Relaxed structures: P6/mmm TaB2(10-12) on I-43m Ca4Al6O13(100)

4 cells of TaB2(10-12) on 1 of Ca4Al6O13(100), with [14-5-3] along [001]; the film is strained by +0.8% and −1.1% in the plane and +0.1% along its normal. The learned potential PET-MAD placed the film on the substrate, for up to three pairs of terminations. DFT then relaxed up to 6 Å on each side of the interface, with the rest of the substrate held and the rest of the film rigid, and the same atoms of each slab alone.

The interface (30 Al, 64 B, 20 Ca, 65 O and 32 Ta atoms), relaxed in r2SCAN+rVV10:
211
Lattice="8.7841 0 0 0 8.7841 0 0 0 48" pbc="T T F"
O 0.798 2.04 7.043
Ca 3.032 1.887 7.119
Al 0.293 3.564 7.613
O 1.289 4.854 8.045
O 4.991 1.2 8.139
Ca 7.353 1.173 8.242
O 7.483 3.464 8.201
O 5.714 5.687 8.701
O 3.197 3.094 8.866
Al 2.229 4.425 9.448
Al 6.621 4.373 9.422
Al 4.478 2.107 9.558
Al 4.611 6.43 9.715
O 8.444 0.33 9.89
O 3.149 5.717 10.216
O 5.654 3.172 10.299
O 1.282 3.696 10.744
O 7.582 5.138 10.679
O 3.624 1.178 10.78
O 5.221 7.58 10.802
Ca 1.317 1.418 10.889
Ca 7.533 7.421 10.908
Al 0.001 4.402 11.702
Al 4.389 8.777 11.794
Ca 5.776 3.036 12.561
Ca 2.992 5.713 12.566
O 8.02 3.184 12.703
O 0.766 5.644 12.68
O 3.183 7.943 12.748
O 5.582 0.815 12.765
O 1.229 1.229 13.15
O 7.555 7.555 13.15
Al 2.196 0 13.938
Al 6.588 0 13.938
Al 0 2.196 13.938
O 4.392 4.392 13.938
Al 0 6.588 13.938
O 7.555 1.229 14.725
O 1.229 7.555 14.725
O 3.163 0.787 15.167
O 0.787 3.163 15.167
O 7.997 5.621 15.167
O 5.621 7.997 15.167
Ca 3.043 3.043 15.287
Ca 5.742 5.742 15.287
Al 4.392 0 16.134
Al 0 4.392 16.134
Ca 7.434 1.349 16.98
Ca 1.349 7.434 16.98
O 5.179 1.229 17.1
O 7.555 3.605 17.1
O 1.229 5.179 17.1
O 3.605 7.555 17.1
O 3.163 3.163 17.543
O 5.621 5.621 17.543
O 0 0 18.33
Al 4.392 2.196 18.33
Al 2.196 4.392 18.33
Al 6.588 4.392 18.33
Al 4.392 6.588 18.33
O 5.621 3.163 19.117
O 3.163 5.621 19.117
O 3.605 1.229 19.559
O 1.229 3.605 19.559
O 7.555 5.179 19.559
O 5.179 7.555 19.559
Ca 1.349 1.349 19.679
Ca 7.434 7.434 19.679
Al 4.392 0 20.526
Al 0 4.392 20.526
Ca 5.742 3.043 21.372
Ca 3.043 5.742 21.372
O 5.621 0.787 21.492
O 7.997 3.163 21.492
O 0.787 5.621 21.492
O 3.163 7.997 21.492
O 1.229 1.229 21.935
O 7.555 7.555 21.935
Al 2.196 0 22.722
Al 6.588 0 22.722
Al 0 2.196 22.722
O 4.392 4.392 22.722
Al 0 6.588 22.722
O 7.555 1.229 23.509
O 1.229 7.555 23.509
Ca 3.002 2.99 23.933
O 3.149 0.709 24.018
O 0.766 3.215 23.959
O 8.044 5.693 24.008
O 5.584 7.953 23.96
Ca 5.783 5.691 24.201
Al 8.774 4.433 24.973
Al 4.396 8.733 25.011
Ca 7.512 1.427 25.71
O 7.369 3.714 25.718
Ca 1.373 7.377 25.663
O 5.199 1.294 25.805
O 3.173 3.528 26.123
O 1.085 5.171 26.165
O 3.657 7.638 26.252
O 0.383 0.266 26.475
O 5.608 5.79 26.5
Al 4.282 2.406 26.809
Al 6.55 4.453 27.09
Al 2.2 4.433 27.265
Al 4.494 6.681 27.487
O 5.54 3.192 27.733
O 3.549 1.404 28.003
Ca 1.512 0.867 28.122
O 7.691 4.848 28.305
O 3.317 5.483 28.316
O 1.37 3.442 28.562
Ca 5.563 1.211 28.735
O 7.951 1.724 28.718
Al 8.348 3.478 29.011
Ta 3.955 5.389 30.279
Ta 8.253 0.986 30.524
Ta 6.115 7.476 30.548
Ta 1.792 3.188 30.561
B 5.587 3.704 30.934
B 1.172 8.128 30.921
B 3.385 1.536 30.975
B 7.769 5.906 30.959
B 8.385 7.486 31.013
B 1.772 0.943 31.112
B 4.005 3.128 31.121
B 6.184 5.276 31.085
Ta 5.584 1.513 31.921
Ta 7.8 3.715 31.877
Ta 1.196 5.918 31.877
Ta 3.384 8.105 31.857
B 0.683 2.044 32.295
B 2.888 4.256 32.258
B 5.057 6.413 32.25
B 7.243 8.613 32.308
B 3.43 5.872 32.686
B 7.817 1.479 32.763
B 1.242 3.685 32.766
B 5.619 8.057 32.752
Ta 2.887 2.041 33.27
Ta 5.082 4.223 33.252
Ta 7.264 6.415 33.268
Ta 0.678 8.619 33.252
B 4.535 0.358 33.691
B 6.741 2.567 33.695
B 0.155 4.763 33.688
B 2.35 6.956 33.664
B 0.721 6.392 34.123
B 2.91 8.58 34.128
B 5.108 1.997 34.153
B 7.306 4.197 34.156
Ta 6.764 0.345 34.636
Ta 0.177 2.541 34.62
Ta 2.378 4.738 34.617
Ta 4.568 6.928 34.606
B 1.84 0.867 35.087
B 4.041 3.07 35.097
B 6.234 5.264 35.095
B 8.433 7.459 35.092
B 0.217 0.3 35.558
B 2.415 2.496 35.561
B 4.607 4.696 35.555
B 6.808 6.89 35.558
Ta 4.081 0.831 36.032
Ta 6.277 3.027 36.032
Ta 8.473 5.223 36.032
Ta 1.885 7.419 36.032
B 7.947 1.357 36.484
B 1.359 3.553 36.484
B 3.554 5.748 36.484
B 5.75 7.944 36.484
B 6.316 0.792 36.943
B 8.511 2.988 36.943
B 1.923 5.184 36.943
B 4.12 7.38 36.943
Ta 1.382 1.334 37.44
Ta 3.578 3.53 37.44
Ta 5.774 5.726 37.44
Ta 7.97 7.922 37.44
B 5.241 1.865 37.876
B 7.437 4.061 37.876
B 0.849 6.257 37.876
B 3.045 8.453 37.876
B 3.592 1.319 38.341
B 5.788 3.515 38.341
B 7.984 5.711 38.341
B 1.396 7.907 38.341
Ta 7.481 1.821 38.767
Ta 0.893 4.018 38.767
Ta 3.089 6.214 38.767
Ta 5.285 8.41 38.767
B 0.334 0.183 39.439
B 2.53 2.379 39.439
B 4.726 4.575 39.439
B 6.922 6.771 39.439
B 0.913 1.8 39.904
B 3.109 3.996 39.904
B 5.305 6.192 39.904
B 7.501 8.388 39.904
Ta 2.625 0.09 40.125
Ta 4.821 2.286 40.125
Ta 7.017 4.482 40.125
Ta 0.429 6.678 40.125
B 6.408 0.699 40.707
B 8.604 2.895 40.707
B 2.016 5.091 40.707
B 4.212 7.287 40.707
B 4.755 0.158 40.956
B 6.951 2.354 40.956
B 0.363 4.55 40.956
B 2.559 6.746 40.956

The strained slab of P6/mmm TaB2(10-12) alone (64 B and 32 Ta atoms), relaxed in r2SCAN+rVV10:
96
Lattice="8.7841 0 0 0 8.7841 0 0 0 24" pbc="T T F"
Ta 8.386 0.946 6.824
Ta 1.798 3.142 6.824
Ta 3.994 5.338 6.824
Ta 6.19 7.534 6.824
B 1.879 0.866 7.162
B 3.435 1.505 7.157
B 4.075 3.062 7.162
B 5.631 3.701 7.157
B 6.271 5.258 7.162
B 7.828 5.897 7.157
B 8.467 7.454 7.162
B 1.24 8.093 7.157
Ta 5.628 1.509 8.093
Ta 7.824 3.705 8.093
Ta 1.235 5.901 8.093
Ta 3.432 8.097 8.093
B 0.71 2.034 8.517
B 2.906 4.23 8.517
B 5.102 6.426 8.517
B 7.298 8.622 8.517
B 7.849 1.484 8.992
B 1.261 3.68 8.992
B 3.457 5.876 8.992
B 5.652 8.072 8.992
Ta 2.911 2.029 9.481
Ta 5.107 4.225 9.481
Ta 7.303 6.421 9.481
Ta 0.715 8.617 9.481
B 4.568 0.372 9.907
B 6.764 2.568 9.907
B 0.176 4.764 9.907
B 2.372 6.96 9.907
B 5.137 2 10.363
B 7.333 4.196 10.363
B 0.745 6.392 10.363
B 2.941 8.588 10.363
Ta 6.797 0.339 10.843
Ta 0.209 2.535 10.843
Ta 2.405 4.731 10.843
Ta 4.601 6.927 10.843
B 1.875 0.869 11.31
B 4.071 3.065 11.31
B 6.267 5.261 11.31
B 8.463 7.457 11.31
B 0.252 0.296 11.784
B 2.448 2.492 11.784
B 4.644 4.688 11.784
B 6.84 6.884 11.784
Ta 4.115 0.826 12.258
Ta 6.311 3.022 12.258
Ta 8.508 5.218 12.258
Ta 1.919 7.413 12.258
B 7.981 1.351 12.71
B 1.393 3.547 12.71
B 3.589 5.743 12.71
B 5.785 7.939 12.71
B 6.35 0.786 13.169
B 8.546 2.982 13.169
B 1.958 5.178 13.169
B 4.154 7.374 13.169
Ta 1.417 1.328 13.666
Ta 3.613 3.524 13.666
Ta 5.809 5.72 13.666
Ta 8.005 7.916 13.666
B 5.276 1.859 14.103
B 7.472 4.055 14.103
B 0.884 6.251 14.103
B 3.08 8.447 14.103
B 3.627 1.313 14.568
B 5.823 3.509 14.568
B 8.019 5.705 14.568
B 1.431 7.901 14.568
Ta 7.515 1.816 14.993
Ta 0.927 4.012 14.993
Ta 3.123 6.208 14.993
Ta 5.319 8.404 14.993
B 0.369 0.177 15.666
B 2.565 2.373 15.666
B 4.761 4.569 15.666
B 6.957 6.765 15.666
B 0.948 1.794 16.13
B 3.144 3.99 16.13
B 5.34 6.186 16.13
B 7.536 8.382 16.13
Ta 2.659 0.084 16.352
Ta 4.855 2.28 16.352
Ta 7.051 4.476 16.352
Ta 0.463 6.672 16.352
B 6.443 0.694 16.933
B 8.639 2.89 16.933
B 2.051 5.086 16.933
B 4.247 7.282 16.933
B 4.79 0.152 17.183
B 6.986 2.348 17.183
B 0.398 4.544 17.183
B 2.594 6.74 17.183

The interface (30 Al, 64 B, 20 Ca, 65 O and 32 Ta atoms), relaxed in r2SCAN+rVV10:
211
Lattice="8.7841 0 0 0 8.7841 0 0 0 48" pbc="T T F"
O 0.798 2.04 6.727
Ca 3.032 1.887 6.803
Al 0.293 3.564 7.297
O 1.289 4.854 7.729
O 4.991 1.2 7.823
Ca 7.353 1.173 7.926
O 7.483 3.464 7.885
O 5.714 5.687 8.385
O 3.197 3.094 8.55
Al 2.229 4.425 9.132
Al 6.621 4.373 9.106
Al 4.478 2.107 9.242
Al 4.611 6.43 9.399
O 8.444 0.33 9.574
O 3.149 5.717 9.9
O 5.654 3.172 9.983
O 1.282 3.696 10.428
O 7.582 5.138 10.363
O 3.624 1.178 10.464
O 5.221 7.58 10.486
Ca 1.317 1.418 10.573
Ca 7.533 7.421 10.592
Al 0.001 4.402 11.386
Al 4.389 8.777 11.478
Ca 5.776 3.036 12.245
Ca 2.992 5.713 12.25
O 5.582 0.815 12.449
O 8.02 3.184 12.387
O 0.766 5.644 12.364
O 3.183 7.943 12.432
O 1.229 1.229 12.835
O 7.555 7.555 12.835
Al 2.196 0 13.622
Al 6.588 0 13.622
Al 0 2.196 13.622
O 4.392 4.392 13.622
Al 0 6.588 13.622
O 7.555 1.229 14.409
O 1.229 7.555 14.409
O 3.163 0.787 14.851
O 0.787 3.163 14.851
O 7.997 5.621 14.851
O 5.621 7.997 14.851
Ca 3.043 3.043 14.971
Ca 5.742 5.742 14.971
Al 4.392 0 15.818
Al 0 4.392 15.818
Ca 7.434 1.349 16.664
Ca 1.349 7.434 16.664
O 5.179 1.229 16.784
O 7.555 3.605 16.784
O 1.229 5.179 16.784
O 3.605 7.555 16.784
O 3.163 3.163 17.227
O 5.621 5.621 17.227
O 0 0 18.014
Al 4.392 2.196 18.014
Al 2.196 4.392 18.014
Al 6.588 4.392 18.014
Al 4.392 6.588 18.014
O 5.621 3.163 18.801
O 3.163 5.621 18.801
O 3.605 1.229 19.243
O 1.229 3.605 19.243
O 7.555 5.179 19.243
O 5.179 7.555 19.243
Ca 1.349 1.349 19.363
Ca 7.434 7.434 19.363
Al 4.392 0 20.21
Al 0 4.392 20.21
Ca 5.742 3.043 21.056
Ca 3.043 5.742 21.056
O 5.621 0.787 21.176
O 7.997 3.163 21.176
O 0.787 5.621 21.176
O 3.163 7.997 21.176
O 1.229 1.229 21.619
O 7.555 7.555 21.619
Al 2.196 0 22.406
Al 6.588 0 22.406
Al 0 2.196 22.406
O 4.392 4.392 22.406
Al 0 6.588 22.406
O 7.555 1.229 23.193
O 1.229 7.555 23.193
O 3.175 0.816 23.593
O 0.777 3.182 23.633
O 5.588 7.939 23.594
Ca 5.796 5.7 23.721
O 8.027 5.668 23.673
Ca 3.018 3.04 23.816
Al 4.379 8.775 24.54
Al 0.003 4.405 24.614
Ca 7.463 1.433 25.437
Ca 1.193 7.438 25.429
O 5.163 1.237 25.462
O 7.468 3.703 25.513
O 1.229 5.137 25.624
O 3.528 7.628 25.585
O 5.498 5.613 26.021
O 3.041 3.075 26.144
O 0.321 0.366 26.452
Al 4.103 6.392 26.596
Al 4.369 2.099 26.745
Al 6.512 4.399 26.805
Al 2.101 4.362 26.932
O 5.65 3.037 27.486
O 3.049 5.638 27.662
Ca 1.6 1.301 27.884
O 3.833 1.136 28.102
O 1.105 3.502 28.09
O 7.413 5.02 28.139
Al 8.461 3.954 28.916
Ca 5.502 1.883 29.348
O 7.836 2.344 29.61
B 3.863 0.291 30.969
B 1.736 2.528 30.977
B 8.336 4.806 30.99
B 6.067 6.913 30.957
B 1.155 4.159 31.218
B 7.717 6.398 31.231
B 5.5 8.537 31.217
B 3.333 1.956 31.251
Ta 8.266 2.518 31.461
Ta 6.117 4.786 31.835
Ta 3.913 6.934 31.828
Ta 1.731 0.36 31.852
B 4.426 3.048 32.047
B 6.584 0.83 32.098
B 2.213 5.233 32.093
B 0.017 7.461 32.063
B 8.219 0.295 32.527
B 6.043 2.466 32.524
B 3.839 4.659 32.533
B 1.632 6.863 32.531
Ta 4.387 0.829 33.201
Ta 2.205 3.007 33.22
Ta 8.776 5.21 33.186
Ta 6.587 7.42 33.188
B 7.122 3.522 33.543
B 0.494 1.361 33.561
B 4.908 5.724 33.583
B 2.702 7.925 33.589
B 8.743 2.982 34.023
B 2.142 0.786 34.067
B 6.552 5.17 34.059
B 4.351 7.374 34.057
Ta 7.085 1.33 34.567
Ta 4.902 3.518 34.553
Ta 2.694 5.717 34.554
Ta 0.492 7.916 34.55
B 3.229 1.861 35.017
B 1.027 4.054 35.012
B 7.625 6.252 35.012
B 5.422 8.444 35.018
B 4.853 1.29 35.487
B 2.654 3.487 35.492
B 0.464 5.68 35.49
B 7.051 7.875 35.484
Ta 0.997 1.827 35.928
Ta 7.592 4.021 35.918
Ta 5.393 6.217 35.915
Ta 3.195 8.414 35.92
B 8.116 0.159 36.412
B 5.92 2.355 36.412
B 3.724 4.551 36.412
B 1.528 6.747 36.412
B 7.542 1.782 36.877
B 5.346 3.978 36.877
B 3.15 6.174 36.877
B 0.954 8.37 36.877
Ta 5.879 0.117 37.36
Ta 3.683 2.313 37.36
Ta 1.487 4.51 37.36
Ta 8.075 6.705 37.36
B 2.014 0.646 37.809
B 8.602 2.843 37.809
B 6.406 5.039 37.809
B 4.21 7.235 37.809
B 3.651 0.086 38.267
B 1.455 2.282 38.267
B 8.043 4.478 38.267
B 5.846 6.674 38.267
Ta 8.576 0.621 38.722
Ta 6.38 2.817 38.722
Ta 4.184 5.013 38.722
Ta 1.988 7.209 38.722
B 4.72 1.156 39.21
B 2.524 3.352 39.21
B 0.328 5.548 39.21
B 6.916 7.745 39.21
B 6.367 0.607 39.667
B 4.171 2.803 39.667
B 1.975 4.999 39.667
B 8.563 7.195 39.667
Ta 2.482 1.111 40.092
Ta 0.285 3.307 40.092
Ta 6.874 5.503 40.092
Ta 4.678 7.699 40.092
B 7.477 1.717 40.872
B 5.281 3.913 40.872
B 3.085 6.109 40.872
B 0.889 8.305 40.872
B 0.277 1.105 41.032
B 6.866 3.301 41.032
B 4.67 5.497 41.032
B 2.473 7.693 41.032
Ta 5.216 1.654 41.372
Ta 3.02 3.85 41.372
Ta 0.824 6.046 41.372
Ta 7.413 8.242 41.372

The strained slab of P6/mmm TaB2(10-12) alone (64 B and 32 Ta atoms), relaxed in r2SCAN+rVV10:
96
Lattice="8.7841 0 0 0 8.7841 0 0 0 24" pbc="T T F"
B 3.83 0.299 6.776
B 1.634 2.495 6.776
B 8.222 4.691 6.776
B 6.026 6.887 6.776
B 3.277 1.942 7.029
B 1.081 4.138 7.029
B 7.669 6.334 7.029
B 5.473 8.53 7.029
Ta 1.676 0.341 7.634
Ta 8.264 2.537 7.634
Ta 6.068 4.733 7.634
Ta 3.872 6.929 7.634
B 6.553 0.826 7.88
B 4.357 3.022 7.88
B 2.161 5.218 7.88
B 8.749 7.414 7.88
B 8.173 0.251 8.339
B 5.977 2.447 8.339
B 3.781 4.643 8.339
B 1.585 6.839 8.339
Ta 4.34 0.809 9.004
Ta 2.144 3.005 9.004
Ta 8.732 5.202 9.004
Ta 6.536 7.397 9.004
B 0.458 1.32 9.387
B 7.046 3.516 9.387
B 4.851 5.712 9.387
B 2.655 7.908 9.387
B 2.104 0.77 9.865
B 8.692 2.966 9.865
B 6.496 5.162 9.865
B 4.3 7.358 9.865
Ta 7.037 1.311 10.364
Ta 4.841 3.507 10.364
Ta 2.645 5.703 10.364
Ta 0.449 7.899 10.364
B 3.178 1.844 10.823
B 0.982 4.04 10.823
B 7.571 6.236 10.823
B 5.375 8.432 10.823
B 4.804 1.273 11.295
B 2.608 3.469 11.295
B 0.412 5.665 11.295
B 7 7.861 11.295
Ta 0.951 1.812 11.726
Ta 7.539 4.008 11.726
Ta 5.343 6.205 11.726
Ta 3.147 8.4 11.726
B 8.064 0.141 12.22
B 5.868 2.337 12.22
B 3.672 4.533 12.22
B 1.476 6.729 12.22
B 7.491 1.764 12.685
B 5.295 3.96 12.685
B 3.099 6.156 12.685
B 0.903 8.352 12.685
Ta 5.827 0.1 13.168
Ta 3.631 2.296 13.168
Ta 1.435 4.492 13.168
Ta 8.023 6.688 13.168
B 1.962 0.629 13.617
B 8.55 2.825 13.617
B 6.354 5.021 13.617
B 4.158 7.217 13.617
B 3.599 0.068 14.075
B 1.403 2.264 14.075
B 7.991 4.46 14.075
B 5.795 6.656 14.075
Ta 8.524 0.604 14.53
Ta 6.328 2.8 14.53
Ta 4.132 4.996 14.53
Ta 1.936 7.192 14.53
B 4.668 1.139 15.019
B 2.472 3.335 15.019
B 0.276 5.531 15.019
B 6.864 7.727 15.019
B 6.315 0.589 15.475
B 4.119 2.785 15.475
B 1.923 4.981 15.475
B 8.511 7.177 15.475
Ta 2.43 1.093 15.9
Ta 0.234 3.289 15.9
Ta 6.822 5.485 15.9
Ta 4.626 7.681 15.9
B 7.425 1.699 16.68
B 5.229 3.895 16.68
B 3.033 6.091 16.68
B 0.837 8.287 16.68
B 0.226 1.087 16.84
B 6.814 3.283 16.84
B 4.618 5.479 16.84
B 2.422 7.675 16.84
Ta 5.165 1.636 17.18
Ta 2.969 3.832 17.18
Ta 0.773 6.028 17.18
Ta 7.361 8.224 17.18
